Relaxed structures: Pm-3m SrZrO3(100) on Fd-3m Ge(110)

4 cells of SrZrO3(100) on 3 of Ge(110), with [011] along [001]; the film is strained by +2.5% and −3.4% in the plane and +0.5% along its normal. The learned potential PET-MAD placed the film on the substrate, for up to three pairs of terminations. DFT then relaxed up to 6 Å on each side of the interface, with the rest of the substrate held and the rest of the film rigid, and the same atoms of each slab alone.

The interface (66 Ge, 6 H, 60 O, 20 Sr and 20 Zr atoms), relaxed in r2SCAN+rVV10:
172
Lattice="0 5.658 0 -12.0024 0 0 0 0 56" pbc="T T F"
H -11.991 1.942 6.809
H -7.991 1.942 6.809
H -3.99 1.942 6.809
H -10.001 5.136 6.805
H -6 5.136 6.805
H -1.999 5.136 6.805
Ge -11.999 2.852 8.051
Ge -7.998 2.852 8.051
Ge -3.997 2.852 8.051
Ge -9.998 4.229 8.051
Ge -5.997 4.229 8.051
Ge -1.997 4.229 8.051
Ge -9.998 0.001 10.022
Ge -5.998 0.001 10.022
Ge -1.997 0.001 10.022
Ge -11.998 1.418 10.022
Ge -7.998 1.418 10.022
Ge -3.997 1.418 10.022
Ge -12.001 2.829 12.025
Ge -8 2.829 12.025
Ge -3.999 2.829 12.025
Ge -9.999 4.246 12.024
Ge -5.999 4.246 12.024
Ge -1.998 4.246 12.024
Ge -10.002 0 14.025
Ge -6.001 0 14.025
Ge -2 0 14.025
Ge -8.002 1.415 14.025
Ge -4.001 1.415 14.025
Ge 0 1.415 14.025
Ge -8.002 2.829 16.026
Ge -4.001 2.829 16.026
Ge 0 2.829 16.026
Ge -10.002 4.244 16.026
Ge -6.001 4.244 16.026
Ge -2 4.244 16.026
Ge -10.002 0 18.026
Ge -6.001 0 18.026
Ge -2 0 18.026
Ge -8.002 1.415 18.026
Ge -4.001 1.415 18.026
Ge 0 1.415 18.026
Ge -8.002 2.829 20.026
Ge -4.001 2.829 20.026
Ge 0 2.829 20.026
Ge -10.002 4.244 20.026
Ge -6.001 4.244 20.026
Ge -2 4.244 20.026
Ge -10.002 0 22.027
Ge -6.001 0 22.027
Ge -2 0 22.027
Ge -8.002 1.415 22.027
Ge -4.001 1.415 22.027
Ge 0 1.415 22.027
Ge -11.991 2.823 24.011
Ge -8.002 2.846 24.016
Ge -5.991 4.25 24.014
Ge -2.001 4.224 24.014
Ge -4.012 2.805 24.078
Ge -10.012 4.266 24.078
Ge -7.997 1.446 26.003
Ge -0.022 1.427 26.038
Ge -6.023 5.643 26.041
Ge -1.997 5.628 25.995
Ge -10.003 0.018 26.125
Ge -4.004 1.395 26.126
Ge -0.101 3.067 27.807
Ge -6.102 4.023 27.829
Ge -3.883 2.937 28.091
Ge -9.877 4.133 28.092
Ge -8.015 2.494 28.194
Ge -2.024 4.577 28.187
O -3.983 2.162 29.799
O -9.997 4.908 29.798
Zr -2.554 0.627 30.608
Zr -8.547 0.769 30.623
Zr -11.648 3.487 30.657
Zr -5.658 3.569 30.667
O -10.095 2.105 30.819
O -4.12 4.974 30.818
O -1.089 2.148 30.972
O -7.115 4.88 31.005
O -7.037 2.033 31.129
O -1.055 4.996 31.111
O -8.97 0.434 32.596
Sr -11.563 0.734 32.627
Sr -5.527 0.682 32.649
O -2.936 0.943 32.597
O -5.175 3.27 32.617
Sr -8.639 3.526 32.631
Sr -2.617 3.538 32.605
O -11.201 3.763 32.622
O -7.359 2.347 34.561
O -1.333 2.397 34.591
O -6.798 5.174 34.561
O -0.816 5.229 34.614
Zr -8.611 0.658 34.663
Zr -2.604 0.708 34.67
O -10.391 1.791 34.707
Zr -11.555 3.542 34.68
Zr -5.552 3.484 34.672
O -3.762 4.619 34.7
O -4.4 1.765 34.867
O -9.754 4.597 34.868
Sr -11.579 0.689 36.733
O -8.578 0.689 36.733
Sr -5.577 0.689 36.733
O -2.577 0.689 36.733
O -11.579 3.518 36.733
Sr -8.578 3.518 36.733
O -5.577 3.518 36.733
Sr -2.577 3.518 36.733
Zr -8.578 0.689 38.813
Zr -2.577 0.689 38.813
O -10.078 2.103 38.813
O -7.078 2.103 38.813
O -4.077 2.103 38.813
O -1.076 2.103 38.813
Zr -11.579 3.518 38.813
Zr -5.577 3.518 38.813
O -10.078 4.932 38.813
O -7.078 4.932 38.813
O -4.077 4.932 38.813
O -1.076 4.932 38.813
Sr -11.579 0.689 40.893
O -8.578 0.689 40.893
Sr -5.577 0.689 40.893
O -2.577 0.689 40.893
O -11.579 3.518 40.893
Sr -8.578 3.518 40.893
O -5.577 3.518 40.893
Sr -2.577 3.518 40.893
Zr -8.578 0.689 42.972
Zr -2.577 0.689 42.972
O -10.078 2.103 42.972
O -7.078 2.103 42.972
O -4.077 2.103 42.972
O -1.076 2.103 42.972
Zr -11.579 3.518 42.972
Zr -5.577 3.518 42.972
O -10.078 4.932 42.972
O -7.078 4.932 42.972
O -4.077 4.932 42.972
O -1.076 4.932 42.972
Sr -11.362 0.714 44.995
O -8.704 0.665 45.038
Sr -5.361 0.714 44.995
O -2.703 0.665 45.038
O -11.705 3.494 45.038
Sr -8.361 3.543 44.995
O -5.704 3.494 45.038
Sr -2.36 3.543 44.995
O -10.167 2.077 47.106
O -4.165 2.077 47.106
O -7.191 2.175 47.086
O -1.189 2.175 47.086
O -7.166 4.906 47.106
O -1.165 4.906 47.106
O -10.191 5.004 47.086
O -4.19 5.004 47.086
Zr -8.567 0.711 47.153
Zr -2.566 0.711 47.153
Zr -11.568 3.54 47.153
Zr -5.567 3.54 47.153
Sr -11.328 0.765 48.949
Sr -5.327 0.765 48.949
Sr -8.328 3.594 48.949
Sr -2.327 3.594 48.949
O -8.806 0.605 49.191
O -2.805 0.605 49.191
O -11.807 3.433 49.191
O -5.805 3.433 49.191

The strained slab of Pm-3m SrZrO3(100) alone (60 O, 20 Sr and 20 Zr atoms), relaxed in r2SCAN+rVV10:
100
Lattice="0 5.658 0 -12.0024 0 0 0 0 32" pbc="T T F"
O -4.02 2.165 6.572
O -10.142 4.995 6.602
Zr -8.6 0.66 6.89
Zr -2.611 0.722 6.891
O -10.026 2.157 6.918
Zr -11.559 3.545 6.889
Zr -5.558 3.483 6.893
O -4.131 4.983 6.939
O -7.043 2.032 7.012
O -1.023 2.08 7.016
O -7.112 4.862 7.027
O -1.135 4.913 7.033
Sr -11.546 0.699 8.713
Sr -2.611 3.535 8.729
O -8.812 0.542 8.847
Sr -5.546 0.676 8.759
O -2.815 0.848 8.849
O -5.344 3.348 8.847
Sr -8.619 3.51 8.753
O -11.35 3.645 8.849
O -7.407 2.405 10.831
O -6.759 5.233 10.825
O -0.77 5.267 10.848
Zr -8.603 0.668 10.92
Zr -2.593 0.698 10.921
O -10.424 1.758 10.925
O -1.395 2.441 10.864
Zr -11.573 3.523 10.921
Zr -5.566 3.495 10.92
O -3.742 4.591 10.914
O -4.427 1.747 11.039
O -9.738 4.575 11.027
Sr -11.583 0.687 12.97
O -8.582 0.687 12.97
Sr -5.582 0.687 12.97
O -2.581 0.687 12.97
O -11.583 3.516 12.97
Sr -8.582 3.516 12.97
O -5.582 3.516 12.97
Sr -2.581 3.516 12.97
Zr -8.582 0.687 15.05
Zr -2.581 0.687 15.05
O -10.082 2.101 15.05
O -7.082 2.101 15.05
O -4.081 2.101 15.05
O -1.081 2.101 15.05
Zr -11.583 3.516 15.05
Zr -5.582 3.516 15.05
O -10.082 4.93 15.05
O -7.082 4.93 15.05
O -4.081 4.93 15.05
O -1.081 4.93 15.05
Sr -11.583 0.687 17.13
O -8.582 0.687 17.13
Sr -5.582 0.687 17.13
O -2.581 0.687 17.13
O -11.583 3.516 17.13
Sr -8.582 3.516 17.13
O -5.582 3.516 17.13
Sr -2.581 3.516 17.13
Zr -8.582 0.687 19.209
Zr -2.581 0.687 19.209
O -10.082 2.101 19.209
O -7.082 2.101 19.209
O -4.081 2.101 19.209
O -1.081 2.101 19.209
Zr -11.583 3.516 19.209
Zr -5.582 3.516 19.209
O -10.082 4.93 19.209
O -7.082 4.93 19.209
O -4.081 4.93 19.209
O -1.081 4.93 19.209
Sr -11.366 0.712 21.232
Sr -5.365 0.712 21.232
Sr -8.365 3.541 21.232
Sr -2.364 3.541 21.232
O -8.709 0.662 21.276
O -2.707 0.662 21.276
O -11.709 3.492 21.276
O -5.708 3.492 21.276
O -10.171 2.075 23.343
O -4.17 2.075 23.343
O -7.195 2.173 23.323
O -1.194 2.173 23.323
O -7.17 4.904 23.343
O -1.169 4.904 23.343
O -10.195 5.002 23.323
O -4.194 5.002 23.323
Zr -8.571 0.709 23.39
Zr -2.57 0.709 23.39
Zr -11.572 3.538 23.39
Zr -5.571 3.538 23.39
Sr -11.333 0.763 25.186
Sr -5.332 0.763 25.186
Sr -8.332 3.592 25.186
Sr -2.331 3.592 25.186
O -8.81 0.602 25.428
O -2.809 0.602 25.428
O -11.811 3.431 25.428
O -5.81 3.431 25.428

The interface (66 Ge, 6 H, 60 O, 20 Sr and 20 Zr atoms), relaxed in r2SCAN+rVV10:
172
Lattice="0 5.658 0 -12.0024 0 0 0 0 56" pbc="T T F"
H -11.991 1.942 6.744
H -7.991 1.942 6.744
H -3.99 1.942 6.744
H -10.001 5.136 6.74
H -6 5.136 6.74
H -1.999 5.136 6.74
Ge -11.999 2.852 7.986
Ge -7.998 2.852 7.986
Ge -3.997 2.852 7.986
Ge -9.998 4.229 7.985
Ge -5.997 4.229 7.985
Ge -1.997 4.229 7.985
Ge -9.998 0.001 9.957
Ge -5.998 0.001 9.957
Ge -1.997 0.001 9.957
Ge -11.998 1.418 9.957
Ge -7.998 1.418 9.957
Ge -3.997 1.418 9.957
Ge -12.001 2.829 11.959
Ge -8 2.829 11.959
Ge -3.999 2.829 11.959
Ge -9.999 4.246 11.959
Ge -5.999 4.246 11.959
Ge -1.998 4.246 11.959
Ge -10.002 0 13.96
Ge -6.001 0 13.96
Ge -2 0 13.96
Ge -8.002 1.415 13.96
Ge -4.001 1.415 13.96
Ge 0 1.415 13.96
Ge -8.002 2.829 15.96
Ge -4.001 2.829 15.96
Ge 0 2.829 15.96
Ge -10.002 4.244 15.96
Ge -6.001 4.244 15.96
Ge -2 4.244 15.96
Ge -10.002 0 17.961
Ge -6.001 0 17.961
Ge -2 0 17.961
Ge -8.002 1.415 17.961
Ge -4.001 1.415 17.961
Ge 0 1.415 17.961
Ge -8.002 2.829 19.961
Ge -4.001 2.829 19.961
Ge 0 2.829 19.961
Ge -10.002 4.244 19.961
Ge -6.001 4.244 19.961
Ge -2 4.244 19.961
Ge -10.002 0 21.962
Ge -6.001 0 21.962
Ge -2 0 21.962
Ge -8.002 1.415 21.962
Ge -4.001 1.415 21.962
Ge 0 1.415 21.962
Ge -0.021 2.833 23.939
Ge -3.983 2.923 23.907
Ge -9.984 4.151 23.907
Ge -6.02 4.244 23.942
Ge -7.987 2.689 24.067
Ge -1.988 4.388 24.07
Ge -11.804 1.525 26.005
Ge -4.118 1.73 26.012
Ge -10.118 5.353 26.007
Ge -5.803 5.555 26.008
Ge -2.02 0.33 26.109
Ge -8.02 1.093 26.105
Ge -10.772 3.314 27.506
Ge -4.779 3.768 27.516
Ge -8.607 2.137 28.226
Ge -2.611 4.959 28.24
Ge -0.937 3.18 28.835
Ge -6.938 3.913 28.867
O -6.602 3.461 30.675
O -0.59 3.519 30.666
O -10.403 0.491 30.79
Sr -0.82 0.625 30.814
Sr -6.881 0.875 30.841
O -4.433 0.928 30.802
Sr -4.046 3.474 30.832
Sr -10.027 3.689 30.814
O -8.744 2.395 32.564
O -8.191 5.218 32.589
O -2.219 5.181 32.57
Zr -10.002 0.711 32.724
Zr -4.009 0.691 32.721
O -2.732 2.382 32.671
Zr -6.958 3.546 32.812
Zr -0.95 3.505 32.807
O -11.834 1.762 32.946
O -5.149 4.583 32.908
O -5.841 1.803 33.049
O -11.171 4.578 32.998
O -9.779 0.741 34.838
O -3.787 0.735 34.841
O -7.225 3.621 34.829
O -1.202 3.585 34.83
Sr -7.117 0.687 34.907
Sr -1.128 0.671 34.872
Sr -9.897 3.525 34.901
Sr -3.885 3.489 34.865
Zr -9.997 0.711 36.914
Zr -3.996 0.711 36.914
O -11.497 2.126 36.914
O -8.496 2.126 36.914
O -5.496 2.126 36.914
O -2.495 2.126 36.914
Zr -6.996 3.54 36.914
Zr -0.995 3.54 36.914
O -11.497 4.955 36.914
O -8.496 4.955 36.914
O -5.496 4.955 36.914
O -2.495 4.955 36.914
O -9.997 0.711 38.994
Sr -6.996 0.711 38.994
O -3.996 0.711 38.994
Sr -0.995 0.711 38.994
Sr -9.997 3.54 38.994
O -6.996 3.54 38.994
Sr -3.996 3.54 38.994
O -0.995 3.54 38.994
Zr -9.997 0.711 41.074
Zr -3.996 0.711 41.074
O -11.497 2.126 41.074
O -8.496 2.126 41.074
O -5.496 2.126 41.074
O -2.495 2.126 41.074
Zr -6.996 3.54 41.074
Zr -0.995 3.54 41.074
O -11.497 4.955 41.074
O -8.496 4.955 41.074
O -5.496 4.955 41.074
O -2.495 4.955 41.074
O -9.997 0.711 43.153
Sr -6.996 0.711 43.153
O -3.996 0.711 43.153
Sr -0.995 0.711 43.153
Sr -9.997 3.54 43.153
O -6.996 3.54 43.153
Sr -3.996 3.54 43.153
O -0.995 3.54 43.153
Zr -9.999 0.711 45.205
Zr -3.998 0.711 45.205
O -11.496 2.126 45.205
O -8.492 2.121 45.213
O -5.495 2.126 45.205
O -2.491 2.121 45.213
Zr -6.999 3.54 45.205
Zr -0.997 3.54 45.205
O -11.493 4.95 45.213
O -8.496 4.955 45.205
O -5.492 4.95 45.213
O -2.494 4.955 45.205
O -9.99 0.707 47.3
O -3.989 0.707 47.3
O -6.99 3.536 47.3
O -0.988 3.536 47.3
Sr -7.007 0.713 47.412
Sr -1.006 0.713 47.412
Sr -10.008 3.542 47.412
Sr -4.006 3.542 47.412
O -11.496 2.124 49.241
O -5.495 2.124 49.241
O -8.496 4.953 49.241
O -2.494 4.953 49.241
Zr -10.001 0.71 49.259
Zr -4 0.71 49.259
O -8.493 2.119 49.253
O -2.492 2.119 49.253
Zr -7.001 3.538 49.259
Zr -0.999 3.538 49.259
O -11.494 4.949 49.253
O -5.492 4.949 49.253

The strained slab of Pm-3m SrZrO3(100) alone (60 O, 20 Sr and 20 Zr atoms), relaxed in r2SCAN+rVV10:
100
Lattice="0 5.658 0 -12.0024 0 0 0 0 32" pbc="T T F"
O -10.167 1.055 6.742
O -4.165 1.055 6.741
O -7.167 3.208 6.741
O -1.163 3.208 6.742
Sr -6.667 0.782 6.905
Sr -0.665 0.781 6.906
Sr -9.668 3.482 6.905
Sr -3.664 3.483 6.906
O -11.156 4.643 8.584
O -5.156 4.643 8.583
O -8.156 5.278 8.583
O -2.156 5.276 8.583
Zr -9.93 0.734 8.748
Zr -3.93 0.734 8.747
Zr -6.93 3.53 8.747
Zr -0.928 3.529 8.748
O -11.81 1.789 8.994
O -5.809 1.79 8.992
O -8.81 2.473 8.993
O -2.807 2.472 8.993
O -9.899 0.538 10.835
O -3.9 0.538 10.834
O -6.902 3.726 10.834
O -0.901 3.726 10.835
Sr -7.103 0.686 10.903
Sr -1.105 0.686 10.903
Sr -10.102 3.579 10.904
Sr -4.102 3.578 10.903
Zr -9.985 0.718 12.913
Zr -3.984 0.718 12.913
O -11.485 2.132 12.913
O -8.485 2.132 12.913
O -5.484 2.132 12.913
O -2.483 2.132 12.913
Zr -6.984 3.547 12.913
Zr -0.983 3.547 12.913
O -11.485 4.961 12.913
O -8.485 4.961 12.913
O -5.484 4.961 12.913
O -2.483 4.961 12.913
O -9.985 0.718 14.992
Sr -6.984 0.718 14.992
O -3.984 0.718 14.992
Sr -0.983 0.718 14.992
Sr -9.985 3.547 14.992
O -6.984 3.547 14.992
Sr -3.984 3.547 14.992
O -0.983 3.547 14.992
Zr -9.985 0.718 17.072
Zr -3.984 0.718 17.072
O -11.485 2.132 17.072
O -8.485 2.132 17.072
O -5.484 2.132 17.072
O -2.483 2.132 17.072
Zr -6.984 3.547 17.072
Zr -0.983 3.547 17.072
O -11.485 4.961 17.072
O -8.485 4.961 17.072
O -5.484 4.961 17.072
O -2.483 4.961 17.072
O -9.985 0.718 19.152
Sr -6.984 0.718 19.152
O -3.984 0.718 19.152
Sr -0.983 0.718 19.152
Sr -9.985 3.547 19.152
O -6.984 3.547 19.152
Sr -3.984 3.547 19.152
O -0.983 3.547 19.152
Zr -9.987 0.717 21.204
Zr -3.986 0.717 21.204
O -11.484 2.132 21.204
O -8.481 2.127 21.212
O -5.483 2.132 21.204
O -2.479 2.127 21.212
Zr -6.987 3.546 21.204
Zr -0.986 3.546 21.204
O -11.481 4.956 21.212
O -8.484 4.961 21.204
O -5.48 4.956 21.212
O -2.483 4.961 21.204
O -9.979 0.714 23.299
O -3.977 0.714 23.299
O -6.978 3.543 23.299
O -0.977 3.543 23.299
Sr -6.995 0.72 23.411
Sr -0.994 0.72 23.411
Sr -9.996 3.549 23.411
Sr -3.995 3.549 23.411
O -11.484 2.13 25.239
O -5.483 2.13 25.239
O -8.484 4.959 25.239
O -2.483 4.959 25.239
Zr -9.989 0.716 25.258
Zr -3.988 0.716 25.258
O -8.481 2.126 25.252
O -2.48 2.126 25.252
Zr -6.989 3.545 25.258
Zr -0.988 3.545 25.258
O -11.482 4.955 25.252
O -5.481 4.955 25.252
